Relaxed point defects in Zr10N5SrCaBi2 (P-4m2)

Each is one defect in a periodic cell, named by the atoms that it adds and removes. Nearby atoms may have rearranged, and its site needn't be the most stable one. Unless it was free, the lattice is the bulk crystal's, which may come from another functional.

One interstitial He atom (Bi16Ca8HeN40Sr8Zr80), relaxed in r2SCAN with the lattice free:
153
Lattice="9.0819 0 0 0 9.0817 0 13.6228 -13.6225 36.0052" pbc="T T T"
Sr 4.548 2.271 1.545
Sr 9.074 2.271 1.546
Sr 4.54 6.812 1.517
Sr 9.082 6.812 1.516
Bi 2.27 -0.025 2.149
Bi 6.811 0 2.123
Bi 6.811 4.543 2.123
Bi 2.27 4.568 2.149
N 4.54 2.271 4.258
N 9.083 2.271 4.258
N 4.546 6.812 4.267
N 9.077 6.812 4.267
Zr 2.271 2.271 4.372
Zr 6.812 2.271 4.381
Zr 2.271 6.812 4.381
Zr 6.812 6.812 4.377
Zr 4.543 -0.001 4.554
Zr 9.08 -0.001 4.554
Zr 4.543 4.544 4.554
Zr 9.08 4.544 4.554
Zr 4.544 -2.269 6.618
Zr 9.079 -2.269 6.618
Zr 4.539 2.271 6.613
Zr 9.085 2.271 6.614
N 4.541 0.001 6.754
N 9.082 0.001 6.754
N 4.541 4.542 6.754
N 9.082 4.542 6.754
Zr 6.812 0.005 6.866
Zr 11.353 0.001 6.867
Zr 6.812 4.538 6.866
Zr 11.353 4.542 6.867
Zr 4.541 0.002 8.973
Zr 9.082 0.002 8.973
Zr 4.541 4.541 8.973
Zr 9.082 4.541 8.973
N 6.812 0.001 9.139
N 11.353 0.001 9.138
N 6.812 4.542 9.139
N 11.353 4.542 9.138
Zr 6.811 -2.269 9.301
Zr 11.353 -2.269 9.302
Zr 6.812 2.271 9.302
Zr 11.352 2.271 9.302
Zr 6.812 0.001 11.41
Zr 11.353 0.001 11.41
Zr 6.812 4.542 11.41
Zr 11.353 4.542 11.41
N 6.811 -2.269 11.518
N 11.352 -2.269 11.518
N 6.812 2.271 11.518
N 11.352 2.271 11.518
Zr 4.541 -2.269 11.664
Zr 9.082 -2.269 11.664
Zr 4.541 2.271 11.664
Zr 9.082 2.271 11.664
Zr 6.811 -2.269 13.72
Zr 11.352 -2.269 13.72
Zr 6.811 2.271 13.72
Zr 11.352 2.271 13.72
Zr 9.082 -4.54 13.888
Zr 13.623 -4.54 13.888
Zr 9.082 0.001 13.888
Zr 13.623 0.001 13.888
N 9.082 -2.269 14.02
N 13.623 -2.269 14.02
N 9.082 2.271 14.02
N 13.623 2.271 14.02
Bi 6.811 -4.54 16.15
Bi 11.352 -4.54 16.15
Bi 6.811 0.001 16.15
Bi 11.352 0.001 16.15
Ca 9.082 -2.269 16.51
Ca 13.622 -2.269 16.51
Ca 9.082 2.271 16.51
Ca 13.622 2.271 16.51
Ca 11.349 -4.54 19.487
Ca 15.89 -4.54 19.487
Ca 11.349 0.001 19.487
Ca 15.89 0.001 19.487
Bi 9.079 -6.81 19.846
Bi 13.62 -6.81 19.846
Bi 9.079 -2.269 19.846
Bi 13.62 -2.269 19.846
N 11.349 -4.54 21.977
N 15.89 -4.54 21.976
N 11.349 0.001 21.977
N 15.89 0.001 21.976
Zr 9.078 -4.54 22.109
Zr 13.619 -4.54 22.109
Zr 9.078 0.001 22.109
Zr 13.619 0.001 22.109
Zr 11.349 -6.81 22.276
Zr 15.89 -6.81 22.276
Zr 11.349 -2.269 22.276
Zr 15.89 -2.269 22.276
Zr 11.349 -9.081 24.332
Zr 15.89 -9.081 24.332
Zr 11.349 -4.54 24.332
Zr 15.89 -4.54 24.332
N 11.349 -6.81 24.479
N 15.89 -6.81 24.479
N 11.349 -2.269 24.478
N 15.89 -2.269 24.478
Zr 13.619 -6.81 24.587
Zr 18.16 -6.81 24.587
Zr 13.619 -2.269 24.587
Zr 18.16 -2.269 24.587
Zr 11.349 -6.81 26.695
Zr 15.89 -6.81 26.694
Zr 11.349 -2.269 26.694
Zr 15.89 -2.269 26.694
N 13.619 -6.81 26.858
N 18.16 -6.81 26.858
N 13.619 -2.269 26.858
N 18.16 -2.269 26.858
Zr 13.62 -9.081 27.023
Zr 18.159 -9.081 27.023
Zr 13.62 -4.54 27.023
Zr 18.159 -4.54 27.023
Zr 13.623 -6.81 29.13
Zr 18.157 -6.81 29.13
Zr 13.619 -2.269 29.13
Zr 18.161 -2.269 29.13
N 13.619 -9.081 29.242
N 18.16 -9.081 29.242
N 13.619 -4.54 29.242
N 18.16 -4.54 29.242
Zr 11.349 -9.078 29.378
Zr 15.89 -9.083 29.383
Zr 11.349 -4.543 29.378
Zr 15.89 -4.537 29.383
Zr 13.617 -9.079 31.442
Zr 18.162 -9.079 31.442
Zr 13.617 -4.541 31.442
Zr 18.162 -4.541 31.442
Zr 15.89 -11.351 31.624
Zr 20.431 -11.351 31.615
Zr 15.889 -6.81 31.616
Zr 20.431 -6.81 31.619
N 15.89 -9.081 31.738
N 20.431 -9.076 31.729
N 15.89 -4.539 31.738
N 20.431 -4.544 31.729
Bi 13.593 -11.351 33.847
Bi 18.187 -11.351 33.847
Bi 13.618 -6.81 33.874
Bi 18.162 -6.81 33.873
Sr 15.89 -9.073 34.451
Sr 20.431 -9.081 34.48
Sr 15.89 -4.547 34.451
Sr 20.431 -4.539 34.48
He 15.889 -11.351 36
